Relaxed structures from a DFT study of Nb on Mo's site beside an adatom of H in free-standing monolayer 2H-MoS2

They can include metastable forms and reference structures, such as a clean host or a free molecule. Learned potentials proposed many of the starting structures, and made any amorphous part.

A slab (HMo35NbS72), relaxed in HSE06:
109
Lattice="18.902 0 0 -9.451 16.3696 0 0 0 19" pbc="T T F"
S 9.452 1.819 7.749
S 7.877 4.547 7.75
S 11.027 4.546 7.747
S -3.151 7.278 7.748
S -0.001 7.277 7.75
S 3.15 7.278 7.749
S 6.301 7.275 7.75
S 9.452 7.274 7.75
S 12.602 7.275 7.749
S -1.579 10.007 7.75
S 1.572 10.005 7.747
S 4.723 10.002 7.749
S -0.005 12.733 7.749
S 3.148 12.732 7.749
S 1.572 15.459 7.747
S 0.002 1.845 7.762
S 3.153 1.815 7.785
S 6.301 1.819 7.761
S 12.603 1.818 7.75
S 15.755 1.817 7.766
S 4.728 4.546 7.758
S 14.178 4.546 7.75
S -1.577 4.552 7.756
S 1.581 4.551 7.762
S -4.726 10.004 7.754
S 7.878 10.002 7.758
S 11.026 10.003 7.761
S -6.309 12.73 7.781
S -3.161 12.738 7.764
S 6.299 12.725 7.762
S 9.456 12.731 7.785
S -7.837 15.438 7.801
S 7.854 15.445 7.762
S -4.728 15.467 7.78
S -1.576 15.46 7.754
S 4.72 15.459 7.756
Nb -0.002 0.001 9.339
Mo 6.315 0.002 9.312
Mo 9.453 -0.001 9.298
Mo 15.73 0 9.315
Mo -1.586 2.746 9.315
Mo 1.591 2.747 9.323
Mo 4.735 2.735 9.316
Mo 7.881 2.73 9.3
Mo 11.027 2.728 9.296
Mo 14.173 2.73 9.302
Mo -3.153 5.465 9.299
Mo 0 5.465 9.303
Mo 3.155 5.467 9.303
Mo 6.305 5.458 9.299
Mo 9.453 5.455 9.296
Mo 12.601 5.456 9.296
Mo -4.724 8.183 9.298
Mo -1.576 8.188 9.296
Mo 1.574 8.188 9.296
Mo 4.724 8.185 9.297
Mo 7.876 8.18 9.299
Mo 11.027 8.179 9.301
Mo -3.151 10.912 9.303
Mo -0.002 10.914 9.296
Mo 3.147 10.912 9.296
Mo 6.294 10.904 9.303
Mo 9.45 10.902 9.316
Mo 12.607 10.9 9.313
Mo -4.726 13.642 9.323
Mo -1.575 13.642 9.303
Mo 1.571 13.64 9.296
Mo 4.718 13.637 9.303
Mo 7.867 13.618 9.323
Mo 3.142 16.368 9.298
Mo 3.18 0.017 9.351
Mo 11.025 13.608 9.351
S 9.456 1.819 10.845
S 12.596 1.819 10.846
S 7.881 4.55 10.846
S 11.027 4.546 10.843
S 14.174 4.551 10.846
S -3.15 7.279 10.846
S -0.001 7.284 10.846
S 3.15 7.285 10.847
S 6.3 7.276 10.846
S 9.451 7.269 10.846
S 12.603 7.27 10.845
S -1.573 10.004 10.846
S 1.572 10.005 10.844
S 4.717 9.999 10.847
S 0.001 12.73 10.846
S 3.142 12.728 10.846
S 1.572 15.457 10.846
S 6.317 1.826 10.857
S 15.74 1.825 10.856
S -0.003 1.899 10.892
S 3.168 1.85 10.878
S -1.584 4.569 10.853
S 1.582 4.573 10.857
S 4.733 4.561 10.853
S -4.717 9.991 10.853
S 7.867 9.99 10.853
S 11.029 9.986 10.857
S -6.281 12.692 10.876
S -3.142 12.727 10.857
S 6.281 12.713 10.857
S 9.432 12.701 10.878
S 7.806 15.422 10.891
S -4.681 15.463 10.876
S -1.56 15.458 10.853
S 4.702 15.456 10.853
S -7.704 15.362 11.015
H -8.921 16.072 11.253

A slab (HMo35NbS72, charge -1, net moment 1 μB), relaxed in r2SCAN+rVV10:
109
Lattice="19.0338 0 0 -9.5169 16.4837 0 0 0 19" pbc="T T F"
S 15.86 1.861 7.348
S 4.723 15.546 7.342
S 3.167 1.829 7.398
S 6.339 1.829 7.379
S 9.51 1.83 7.366
S 12.684 1.833 7.36
S 0.004 1.852 7.392
S -1.582 4.587 7.383
S 1.589 4.585 7.39
S 4.754 4.578 7.385
S 7.926 4.58 7.375
S 11.1 4.583 7.366
S 14.275 4.593 7.365
S -3.168 7.332 7.374
S 0.003 7.33 7.382
S 3.173 7.33 7.385
S 6.342 7.328 7.385
S 9.514 7.329 7.378
S 12.69 7.331 7.372
S -4.754 10.073 7.376
S -1.583 10.073 7.377
S 1.589 10.073 7.383
S 4.76 10.075 7.392
S 7.928 10.076 7.394
S 11.103 10.075 7.384
S -6.341 12.814 7.389
S -3.171 12.817 7.377
S 0 12.814 7.374
S 3.176 12.813 7.384
S 6.356 12.817 7.413
S 9.51 12.825 7.417
S 7.907 15.54 7.427
S -7.909 15.551 7.396
S -4.753 15.563 7.384
S -1.589 15.562 7.371
S 1.57 15.558 7.361
Mo 15.794 0.029 8.864
Mo 4.76 2.747 8.941
Mo 7.93 2.745 8.928
Mo 11.099 2.748 8.916
Mo -1.594 2.763 8.944
Mo 14.271 2.759 8.913
Mo -3.174 5.505 8.929
Mo 0 5.505 8.941
Mo 3.173 5.503 8.942
Mo 6.344 5.494 8.936
Mo 9.516 5.493 8.928
Mo 12.688 5.497 8.923
Mo -4.755 8.242 8.93
Mo -1.585 8.246 8.934
Mo 1.586 8.246 8.941
Mo 4.757 8.242 8.943
Mo 7.93 8.239 8.941
Mo 11.106 8.238 8.933
Mo -6.334 10.981 8.939
Mo -3.167 10.986 8.933
Mo 0 10.988 8.935
Mo 3.168 10.987 8.943
Mo 9.521 10.976 8.95
Mo -4.748 13.729 8.94
Mo -1.583 13.732 8.93
Mo 1.581 13.734 8.928
Mo 4.754 13.734 8.943
Mo -3.164 16.478 8.933
Mo -0.004 16.48 8.922
Mo 3.152 16.476 8.909
Nb 0.009 0 8.998
Mo 1.593 2.766 8.954
Mo 6.34 10.982 8.957
Mo -7.912 13.714 8.961
Mo 7.932 13.71 9
Mo -6.32 16.479 8.952
S 3.18 1.834 10.501
S 6.352 1.829 10.489
S 9.52 1.83 10.477
S 12.686 1.83 10.463
S 15.85 1.826 10.467
S -0.002 1.892 10.538
S -1.596 4.594 10.493
S 1.589 4.598 10.502
S 4.761 4.58 10.495
S 7.934 4.575 10.485
S 11.104 4.574 10.477
S 14.271 4.579 10.478
S -3.173 7.329 10.488
S -0.003 7.334 10.496
S 3.171 7.331 10.499
S 6.345 7.321 10.495
S 9.521 7.319 10.488
S 12.693 7.321 10.484
S -4.749 10.067 10.491
S -1.584 10.074 10.491
S 1.581 10.075 10.497
S 4.749 10.067 10.504
S 7.932 10.06 10.505
S 11.115 10.059 10.495
S -6.322 12.802 10.504
S -3.162 12.815 10.491
S 0 12.82 10.488
S 3.163 12.824 10.493
S 6.317 12.803 10.521
S 9.539 12.786 10.516
S -7.864 15.541 10.54
S -4.733 15.561 10.498
S -1.578 15.564 10.485
S 1.581 15.569 10.479
S 4.746 15.584 10.467
S 7.998 15.48 10.716
H 8.855 14.937 11.658

A slab (HMo35NbS72, charge -1, net moment 1 μB), relaxed in r2SCAN+rVV10:
109
Lattice="19.0338 0 0 -9.5169 16.4837 0 0 0 19" pbc="T T F"
S 15.864 1.869 7.646
S 4.719 15.537 7.641
S 0.005 1.84 7.709
S 3.163 1.827 7.703
S 6.336 1.829 7.675
S 9.509 1.83 7.659
S 12.685 1.833 7.654
S -1.578 4.587 7.684
S 1.588 4.582 7.692
S 4.753 4.578 7.683
S 7.924 4.58 7.669
S 11.1 4.584 7.66
S 14.276 4.595 7.66
S -3.167 7.334 7.67
S 0.004 7.331 7.679
S 3.173 7.33 7.684
S 6.342 7.329 7.682
S 9.513 7.33 7.674
S 12.69 7.332 7.667
S -4.756 10.076 7.674
S -1.583 10.075 7.673
S 1.59 10.073 7.68
S 4.764 10.078 7.694
S 7.927 10.078 7.699
S 11.104 10.077 7.685
S -6.35 12.82 7.699
S -3.174 12.818 7.675
S 0 12.814 7.67
S 3.18 12.811 7.685
S 6.368 12.821 7.73
S 9.506 12.83 7.737
S -7.924 15.554 7.721
S -4.759 15.563 7.686
S -1.592 15.561 7.666
S 1.569 15.557 7.655
S 7.91 15.537 7.767
Mo 15.783 0.04 9.152
Mo 4.76 2.748 9.24
Mo 7.93 2.745 9.222
Mo 11.099 2.748 9.209
Mo 14.271 2.763 9.209
Mo -3.174 5.507 9.226
Mo 0.001 5.509 9.241
Mo 3.174 5.503 9.241
Mo 6.344 5.494 9.232
Mo 9.516 5.493 9.221
Mo 12.688 5.498 9.217
Mo -4.755 8.243 9.226
Mo -1.584 8.247 9.231
Mo 1.586 8.247 9.238
Mo 4.757 8.242 9.242
Mo 7.93 8.237 9.24
Mo 11.107 8.237 9.229
Mo -6.334 10.98 9.241
Mo -3.167 10.987 9.23
Mo 0 10.989 9.231
Mo 3.167 10.985 9.243
Mo -4.748 13.73 9.243
Mo -1.584 13.732 9.226
Mo 1.581 13.734 9.225
Mo 4.754 13.727 9.25
Mo -3.164 16.478 9.23
Mo -0.005 16.48 9.216
Mo 3.149 16.477 9.204
Nb 0.006 0.008 9.336
Mo -1.59 2.768 9.25
Mo 1.594 2.767 9.263
Mo 6.341 10.981 9.266
Mo 9.524 10.971 9.257
Mo -7.916 13.714 9.281
Mo 7.933 13.699 9.335
Mo -6.318 16.48 9.26
S 3.184 1.838 10.806
S 6.354 1.829 10.785
S 9.52 1.83 10.77
S 12.684 1.832 10.756
S 15.851 1.838 10.768
S -1.595 4.603 10.794
S 1.591 4.604 10.804
S 4.762 4.581 10.792
S 7.935 4.574 10.779
S 11.104 4.574 10.77
S 14.27 4.583 10.774
S -3.173 7.331 10.784
S -0.003 7.337 10.794
S 3.171 7.331 10.797
S 6.345 7.319 10.793
S 9.522 7.315 10.784
S 12.694 7.32 10.779
S -4.747 10.065 10.789
S -1.584 10.075 10.787
S 1.579 10.075 10.796
S 4.746 10.063 10.806
S 7.933 10.053 10.81
S 11.12 10.051 10.797
S -6.316 12.798 10.812
S -3.159 12.815 10.789
S 0 12.821 10.784
S 3.157 12.82 10.794
S 6.311 12.795 10.839
S 9.552 12.756 10.84
S -4.728 15.561 10.8
S -1.578 15.565 10.78
S 1.577 15.57 10.773
S 4.733 15.58 10.766
S 0.001 1.907 10.856
S -7.842 15.542 10.861
S 8.201 15.361 11.198
H 7.011 15.986 11.359

A slab (HMo35NbS72, charge -1, net moment 1 μB), relaxed in HSE06:
109
Lattice="18.902 0 0 -9.451 16.3696 0 0 0 19" pbc="T T F"
S 15.752 1.856 7.348
S 4.686 15.433 7.342
S 0.006 1.839 7.401
S 3.145 1.816 7.407
S 6.294 1.817 7.384
S 9.443 1.818 7.369
S 12.595 1.821 7.362
S 4.721 4.548 7.392
S 7.87 4.549 7.38
S -1.57 4.557 7.389
S 1.578 4.554 7.397
S 11.022 4.553 7.369
S 14.177 4.565 7.368
S -3.146 7.283 7.379
S 0.004 7.28 7.389
S 3.151 7.28 7.393
S 6.298 7.278 7.391
S 9.447 7.28 7.384
S 12.602 7.282 7.377
S -4.722 10.005 7.382
S -1.572 10.004 7.383
S 1.578 10.003 7.39
S 4.728 10.005 7.4
S 7.872 10.007 7.402
S 11.026 10.006 7.391
S -6.299 12.727 7.396
S -3.15 12.729 7.383
S -0.001 12.725 7.379
S 3.154 12.723 7.391
S 6.315 12.728 7.425
S 9.442 12.738 7.429
S -7.855 15.445 7.407
S 1.557 15.449 7.364
S 7.853 15.432 7.437
S -4.722 15.456 7.391
S -1.58 15.454 7.375
Mo 15.677 0.036 8.852
Mo -1.582 2.747 8.942
Mo 4.728 2.729 8.94
Mo 7.875 2.727 8.923
Mo 11.022 2.729 8.91
Mo 14.171 2.743 8.906
Mo -3.153 5.468 8.926
Mo 0.001 5.469 8.94
Mo 3.152 5.466 8.942
Mo 6.301 5.456 8.934
Mo 9.45 5.456 8.923
Mo 12.6 5.46 8.918
Mo -4.722 8.186 8.927
Mo -1.574 8.19 8.932
Mo 1.575 8.189 8.94
Mo 4.724 8.185 8.942
Mo 7.875 8.181 8.939
Mo 11.029 8.182 8.93
Mo -6.291 10.906 8.938
Mo -3.145 10.911 8.931
Mo 0 10.913 8.933
Mo 3.146 10.911 8.942
Mo -4.715 13.635 8.939
Mo -1.572 13.638 8.927
Mo 1.57 13.639 8.925
Mo 4.721 13.635 8.944
Mo -3.142 16.365 8.931
Mo -0.004 16.366 8.917
Mo 3.128 16.362 8.903
Nb 0.009 0.001 9.003
Mo 1.584 2.748 8.955
Mo 6.296 10.905 8.958
Mo 9.455 10.899 8.95
Mo -7.857 13.618 8.962
Mo 7.877 13.613 9.007
Mo -6.275 16.367 8.953
S 12.598 1.817 10.447
S 3.16 1.824 10.493
S 6.31 1.817 10.478
S 9.455 1.818 10.463
S 15.737 1.815 10.453
S -0.001 1.885 10.532
S 4.729 4.549 10.485
S 7.88 4.543 10.473
S 11.028 4.542 10.463
S 14.171 4.548 10.465
S -1.586 4.564 10.483
S 1.579 4.568 10.494
S -3.151 7.279 10.477
S -0.003 7.284 10.486
S 3.149 7.28 10.49
S 6.301 7.27 10.486
S 9.456 7.267 10.477
S 12.605 7.27 10.472
S -4.716 9.997 10.48
S -1.574 10.005 10.481
S 1.569 10.006 10.488
S 4.715 9.996 10.496
S 7.877 9.989 10.497
S 11.039 9.988 10.486
S -6.277 12.713 10.496
S -3.139 12.727 10.481
S 0 12.733 10.477
S 3.139 12.735 10.484
S 6.27 12.712 10.515
S 9.476 12.693 10.508
S -7.806 15.433 10.533
S -4.699 15.454 10.489
S -1.567 15.458 10.474
S 1.57 15.463 10.465
S 4.711 15.479 10.453
S 7.949 15.364 10.729
H 8.81 14.828 11.658

A slab (HMo35NbS72, charge -2), relaxed in r2SCAN+rVV10:
109
Lattice="19.0338 0 0 -9.5169 16.4837 0 0 0 19" pbc="T T F"
S 7.897 10.056 7.34
S 11.138 10.055 7.34
S 3.167 1.827 7.414
S 6.34 1.822 7.403
S 9.517 1.822 7.398
S 12.695 1.822 7.403
S 15.868 1.827 7.414
S 0 1.867 7.397
S -1.585 4.59 7.4
S 1.586 4.59 7.4
S 4.751 4.576 7.394
S 7.926 4.57 7.384
S 11.109 4.57 7.384
S 14.283 4.576 7.394
S -3.164 7.332 7.393
S 0 7.334 7.399
S 3.165 7.332 7.393
S 6.33 7.318 7.375
S 9.517 7.317 7.366
S 12.704 7.317 7.375
S -4.751 10.079 7.396
S -1.583 10.078 7.405
S 1.584 10.078 7.405
S 4.752 10.079 7.396
S -6.363 12.828 7.44
S -3.182 12.82 7.418
S 0 12.818 7.411
S 3.183 12.82 7.418
S 6.364 12.828 7.44
S 9.517 12.855 7.445
S -7.905 15.531 7.432
S 7.906 15.531 7.431
S -4.756 15.556 7.418
S -1.587 15.559 7.409
S 1.587 15.559 7.409
S 4.756 15.556 7.418
Mo 9.518 10.946 8.822
Mo 7.93 2.745 8.948
Mo 11.104 2.745 8.948
Mo 6.342 5.495 8.94
Mo 9.517 5.49 8.929
Mo 12.692 5.495 8.94
Mo -4.754 8.241 8.943
Mo 4.755 8.241 8.943
Mo 7.924 8.237 8.914
Mo 11.111 8.237 8.914
Mo 6.35 10.97 8.949
Mo 12.684 10.97 8.949
Nb 0 0.015 8.994
Mo 3.196 0.005 8.976
Mo 15.838 0.005 8.976
Mo -1.591 2.773 8.966
Mo 1.592 2.773 8.966
Mo 4.758 2.752 8.957
Mo 14.276 2.751 8.957
Mo -3.171 5.506 8.951
Mo 0 5.508 8.956
Mo 3.172 5.506 8.951
Mo -1.584 8.246 8.956
Mo 1.585 8.246 8.956
Mo -3.17 10.982 8.963
Mo 0 10.987 8.965
Mo 3.17 10.982 8.963
Mo -4.759 13.734 8.983
Mo -1.585 13.73 8.967
Mo 1.586 13.731 8.967
Mo 4.759 13.734 8.983
Mo 7.952 13.729 9.046
Mo 11.082 13.729 9.046
Mo -3.167 16.477 8.965
Mo 0 16.478 8.96
Mo 3.167 16.477 8.965
S 3.177 1.849 10.519
S 6.348 1.836 10.51
S 9.517 1.835 10.506
S 12.687 1.836 10.51
S 15.858 1.849 10.519
S -1.591 4.602 10.514
S 1.591 4.602 10.515
S 4.762 4.588 10.504
S 7.934 4.585 10.493
S 11.1 4.585 10.493
S 14.272 4.588 10.504
S -3.176 7.332 10.507
S 0 7.334 10.513
S 3.177 7.332 10.507
S 6.353 7.332 10.49
S 9.517 7.332 10.467
S 12.682 7.332 10.49
S -4.767 10.062 10.506
S -1.585 10.069 10.52
S 1.586 10.069 10.52
S 4.768 10.062 10.506
S 7.975 10.084 10.464
S 11.06 10.083 10.464
S -6.329 12.785 10.542
S -3.168 12.81 10.525
S 0 12.815 10.522
S 3.169 12.81 10.525
S 6.329 12.785 10.542
S -4.743 15.569 10.533
S -1.582 15.565 10.52
S 1.582 15.565 10.52
S 4.744 15.569 10.533
S 0 1.897 10.553
S -7.883 15.585 10.574
S 7.884 15.585 10.574
S 9.517 13 10.796
H 9.516 14.116 11.66

A slab (HMo35NbS72, charge -2), relaxed in r2SCAN+rVV10:
109
Lattice="19.0338 0 0 -9.5169 16.4837 0 0 0 19" pbc="T T F"
S 15.865 1.86 7.33
S 4.705 15.536 7.313
S 0.006 1.839 7.404
S 3.164 1.825 7.41
S 6.337 1.828 7.388
S 9.509 1.83 7.368
S 12.683 1.834 7.351
S -1.58 4.585 7.383
S 1.587 4.58 7.4
S 4.753 4.579 7.395
S 7.926 4.582 7.383
S 11.101 4.586 7.37
S 14.278 4.595 7.362
S -3.168 7.333 7.379
S 0.002 7.328 7.389
S 3.173 7.331 7.395
S 6.343 7.333 7.395
S 9.515 7.334 7.39
S 12.691 7.332 7.381
S -4.756 10.074 7.388
S -1.586 10.071 7.384
S 1.584 10.069 7.388
S 4.765 10.084 7.402
S 7.93 10.086 7.407
S 11.105 10.078 7.397
S -6.345 12.816 7.405
S -3.175 12.815 7.387
S -0.007 12.81 7.376
S 3.169 12.807 7.378
S 6.365 12.828 7.424
S 9.507 12.836 7.444
S 7.927 15.526 7.409
S -7.92 15.55 7.423
S -4.757 15.561 7.396
S -1.593 15.56 7.377
S 1.564 15.555 7.356
Mo 15.794 0 8.803
Mo 7.931 2.745 8.933
Mo 11.102 2.747 8.914
Mo 14.279 2.755 8.898
Mo 17.436 2.756 8.938
Mo -3.173 5.503 8.93
Mo -0.004 5.504 8.948
Mo 6.344 5.496 8.945
Mo 9.518 5.495 8.934
Mo 12.693 5.495 8.927
Mo -4.753 8.241 8.938
Mo -1.585 8.244 8.941
Mo 1.583 8.245 8.948
Mo 11.11 8.24 8.944
Mo -3.167 10.984 8.943
Mo -0.003 10.986 8.94
Mo 3.162 10.987 8.946
Mo -1.584 13.73 8.936
Mo 1.577 13.73 8.925
Mo 4.738 13.753 8.926
Mo -3.164 16.476 8.942
Mo -0.003 16.478 8.923
Mo 3.155 16.473 8.895
Mo 4.759 2.747 8.951
Mo 1.592 2.76 8.966
Mo 3.172 5.503 8.951
Mo 4.756 8.247 8.951
Mo 7.932 8.245 8.951
Mo -6.332 10.981 8.954
Mo 6.345 10.991 8.967
Mo 9.526 10.977 8.963
Mo -7.908 13.714 8.986
Mo -4.747 13.728 8.953
Mo 7.947 13.747 9.038
Mo -6.32 16.477 8.965
Nb 9.502 16.467 9.032
S 12.697 1.824 10.45
S 15.857 1.773 10.438
S 3.179 1.833 10.513
S 6.354 1.828 10.495
S 9.526 1.828 10.477
S -0.009 1.896 10.549
S -1.601 4.582 10.492
S 1.585 4.597 10.509
S 4.76 4.581 10.503
S 7.936 4.575 10.491
S 11.109 4.57 10.479
S 14.279 4.565 10.477
S -3.172 7.323 10.493
S -0.005 7.331 10.504
S 3.17 7.333 10.506
S 6.344 7.326 10.503
S 9.523 7.32 10.496
S 12.697 7.316 10.492
S -4.746 10.063 10.502
S -1.584 10.072 10.499
S 1.578 10.076 10.504
S 4.748 10.077 10.509
S 7.933 10.068 10.517
S 11.119 10.058 10.512
S -6.316 12.8 10.523
S -3.158 12.813 10.501
S 0.003 12.821 10.49
S 3.164 12.833 10.486
S 6.304 12.819 10.526
S 9.543 12.791 10.543
S -4.731 15.56 10.511
S -1.574 15.563 10.49
S 1.59 15.567 10.474
S 4.772 15.593 10.451
S -7.863 15.541 10.562
S 8.057 15.443 10.824
H 9.007 14.86 11.687

A slab (HMo35NbS72, charge -2, net moment 2 μB), relaxed in r2SCAN+rVV10:
109
Lattice="19.0338 0 0 -9.5169 16.4837 0 0 0 19" pbc="T T F"
S 3.17 1.827 7.408
S 6.342 1.823 7.4
S 9.517 1.822 7.397
S 12.691 1.823 7.4
S 15.863 1.827 7.408
S 0 1.865 7.388
S -1.587 4.588 7.397
S 1.586 4.589 7.397
S 4.753 4.574 7.394
S 7.929 4.572 7.388
S 11.105 4.571 7.388
S 14.28 4.574 7.394
S -3.17 7.331 7.396
S 0 7.331 7.4
S 3.17 7.332 7.396
S 6.333 7.319 7.386
S 9.517 7.318 7.381
S 12.7 7.319 7.386
S -4.756 10.077 7.406
S -1.584 10.077 7.405
S 1.584 10.077 7.405
S 4.756 10.077 7.406
S 7.908 10.06 7.37
S 11.126 10.06 7.37
S -6.348 12.823 7.433
S -3.175 12.82 7.414
S 0 12.817 7.408
S 3.175 12.82 7.414
S 6.348 12.823 7.433
S -7.898 15.536 7.413
S 7.898 15.537 7.413
S -4.751 15.558 7.413
S -1.584 15.561 7.405
S 1.584 15.561 7.405
S 4.751 15.558 7.413
S 9.516 12.829 7.47
Mo 7.931 2.745 8.947
Mo 11.102 2.745 8.947
Mo -3.172 5.502 8.949
Mo 3.171 5.502 8.949
Mo 6.343 5.491 8.942
Mo 9.517 5.489 8.936
Mo 12.69 5.491 8.942
Mo -4.757 8.239 8.949
Mo 4.757 8.24 8.949
Mo 7.924 8.231 8.933
Mo 11.109 8.231 8.932
Mo 9.516 10.929 8.89
Nb 0 0.007 8.976
Mo 3.196 0.004 8.968
Mo 15.837 0.004 8.968
Mo 4.759 2.748 8.952
Mo 14.274 2.748 8.952
Mo -1.593 2.767 8.957
Mo 1.593 2.767 8.957
Mo 0 5.503 8.952
Mo -1.586 8.244 8.955
Mo 1.586 8.244 8.955
Mo -6.342 10.984 8.965
Mo -3.17 10.985 8.963
Mo 0 10.988 8.961
Mo 3.17 10.984 8.963
Mo 6.342 10.983 8.964
Mo -7.916 13.733 9.015
Mo -4.752 13.733 8.976
Mo -1.583 13.733 8.963
Mo 1.583 13.734 8.963
Mo 4.752 13.733 8.976
Mo 7.916 13.734 9.015
Mo -3.165 16.478 8.96
Mo 0 16.479 8.956
Mo 3.165 16.478 8.96
S 3.177 1.845 10.509
S 6.347 1.835 10.505
S 9.516 1.832 10.502
S 12.686 1.835 10.505
S 15.856 1.845 10.509
S 0 1.885 10.538
S -1.59 4.595 10.508
S 1.589 4.595 10.507
S 4.76 4.581 10.5
S 7.933 4.579 10.494
S 11.1 4.579 10.494
S 14.273 4.581 10.5
S -3.175 7.328 10.505
S 0 7.328 10.508
S 3.175 7.328 10.505
S 6.346 7.321 10.496
S 9.517 7.32 10.483
S 12.687 7.321 10.496
S -4.757 10.061 10.512
S -1.584 10.069 10.514
S 1.583 10.069 10.514
S 4.757 10.061 10.512
S 7.943 10.06 10.489
S 11.091 10.061 10.488
S -6.32 12.799 10.538
S -3.164 12.814 10.521
S 0 12.816 10.517
S 3.164 12.814 10.52
S 6.32 12.799 10.538
S -4.74 15.57 10.524
S -1.58 15.567 10.514
S 1.58 15.567 10.514
S 4.74 15.569 10.524
S -7.881 15.579 10.554
S 7.882 15.58 10.554
S 9.517 12.932 10.691
H 9.516 13.957 11.63

A slab (HMo35NbS72), relaxed in r2SCAN+rVV10:
109
Lattice="19.0338 0 0 -9.5169 16.4837 0 0 0 19" pbc="T T F"
S 6.348 1.831 7.948
S 9.512 1.833 7.943
S 12.675 1.836 7.939
S 0.027 1.889 7.914
S 15.822 1.856 7.924
S -1.588 4.594 7.942
S 1.597 4.594 7.948
S 7.929 4.58 7.948
S 11.097 4.583 7.945
S 14.266 4.591 7.943
S -3.172 7.329 7.946
S 0.002 7.329 7.947
S 3.174 7.33 7.946
S 6.344 7.325 7.948
S 9.515 7.327 7.947
S 12.687 7.331 7.946
S -4.753 10.07 7.946
S -1.583 10.071 7.946
S 1.587 10.071 7.945
S 4.755 10.067 7.943
S 7.93 10.068 7.946
S 11.106 10.07 7.947
S -6.334 12.809 7.947
S -3.167 12.816 7.946
S 0.001 12.817 7.943
S 3.171 12.816 7.94
S 6.338 12.803 7.941
S 9.523 12.81 7.947
S -7.887 15.544 7.922
S 7.897 15.518 7.91
S -4.744 15.564 7.948
S -1.582 15.565 7.944
S 1.583 15.566 7.94
S 4.745 15.563 7.935
S 3.184 1.833 7.952
S 4.761 4.581 7.95
Mo 3.194 -0.001 9.505
Mo 9.518 0 9.499
Mo 12.684 0.001 9.495
H 17.397 0.945 9.496
Mo 4.766 2.749 9.506
Mo 7.931 2.748 9.503
Mo 11.095 2.749 9.499
Mo -1.591 2.778 9.5
Mo 1.609 2.768 9.505
Mo 14.252 2.761 9.497
Mo -3.176 5.499 9.501
Mo 0.002 5.5 9.504
Mo 3.177 5.505 9.506
Mo 6.345 5.496 9.505
Mo 9.514 5.496 9.503
Mo 12.683 5.501 9.501
Mo -4.758 8.241 9.503
Mo -1.584 8.242 9.503
Mo 1.588 8.243 9.503
Mo 4.758 8.242 9.503
Mo 7.93 8.24 9.504
Mo 11.102 8.241 9.503
Mo -6.337 10.981 9.504
Mo -3.167 10.986 9.503
Mo 0.003 10.987 9.501
Mo 3.172 10.986 9.499
Mo 6.338 10.979 9.5
Mo 9.518 10.983 9.502
Mo -7.919 13.718 9.503
Mo -4.749 13.731 9.504
Mo -1.581 13.734 9.501
Mo 1.587 13.734 9.497
Mo 4.755 13.733 9.495
Mo 7.924 13.706 9.499
Nb -9.492 16.469 9.501
Mo -3.162 16.481 9.504
Mo 6.316 16.473 9.495
S 3.184 1.832 11.06
S 6.35 1.83 11.061
S 9.515 1.831 11.057
S 12.676 1.833 11.054
S 0.022 1.887 11.09
S 15.82 1.853 11.069
S -1.59 4.591 11.062
S 1.595 4.594 11.063
S 4.762 4.582 11.062
S 7.931 4.579 11.06
S 11.098 4.58 11.057
S 14.266 4.588 11.057
S -3.172 7.328 11.059
S 0.002 7.329 11.06
S 3.174 7.332 11.063
S 6.344 7.327 11.06
S 9.515 7.326 11.06
S 12.687 7.329 11.059
S -4.753 10.07 11.06
S -1.582 10.073 11.059
S 1.588 10.074 11.058
S 4.755 10.07 11.059
S 7.929 10.071 11.058
S 11.105 10.071 11.059
S -6.334 12.81 11.06
S -3.165 12.817 11.059
S 0.005 12.819 11.056
S 3.171 12.819 11.053
S 6.336 12.805 11.055
S 9.52 12.811 11.056
S -7.89 15.543 11.084
S 7.893 15.519 11.085
S -4.743 15.564 11.061
S -1.578 15.565 11.058
S 1.586 15.566 11.053
S 4.745 15.564 11.055
